Relaxed surfaces of Ge5Se5P12 (Pm)

Miller indices refer to the conventional cell with roughly a = 4.5 Å, b = 19.6 Å, c = 11.2 Å, beta = 90.1°. A slab's termination, or an adsorbate's site, needn't be the most stable one. Unless it was free, the lattice is the bulk crystal's, which may come from another functional.

A (001) slab (10 Ge, 24 P and 10 Se atoms), relaxed in r2SCAN+rVV10 with the first 22 atoms held:
44
Lattice="4.468 0 0 0 19.5917 0 0 0 21.9203" pbc="T T F"
P 1.071 0 9.131
P 2.542 1.631 9.073
P 1.04 3.241 9.12
P 2.492 4.891 9.09
P 0.986 6.507 9.103
P 2.445 8.158 9.104
P 0.963 9.796 9.095
P 2.445 11.433 9.104
P 0.986 13.084 9.103
P 2.492 14.701 9.09
P 1.04 16.35 9.12
P 2.542 17.961 9.073
Ge 3.971 0 12.322
Ge 3.994 3.945 12.31
Ge 4.03 7.853 12.294
Ge 4.03 11.739 12.294
Ge 3.994 15.647 12.31
Se 2.275 1.975 12.468
Se 2.31 5.906 12.476
Se 2.331 9.796 12.477
Se 2.31 13.686 12.476
Se 2.275 17.616 12.468
P 0.301 0 7.009
P 3.29 1.623 6.957
P 0.279 3.264 7.001
P 3.253 4.879 6.978
P 0.236 6.529 6.989
P 3.219 8.154 6.998
P 0.215 9.796 6.985
P 3.219 11.438 6.998
P 0.236 13.063 6.989
P 3.253 14.713 6.978
P 0.279 16.327 7.001
P 3.29 17.969 6.957
Se 0.048 0 14.792
Se 0.061 3.936 14.785
Se 0.083 7.848 14.779
Se 0.083 11.744 14.779
Se 0.061 15.656 14.785
Ge 1.742 1.969 14.928
Ge 1.77 5.892 14.936
Ge 1.787 9.796 14.939
Ge 1.77 13.699 14.936
Ge 1.742 17.623 14.928
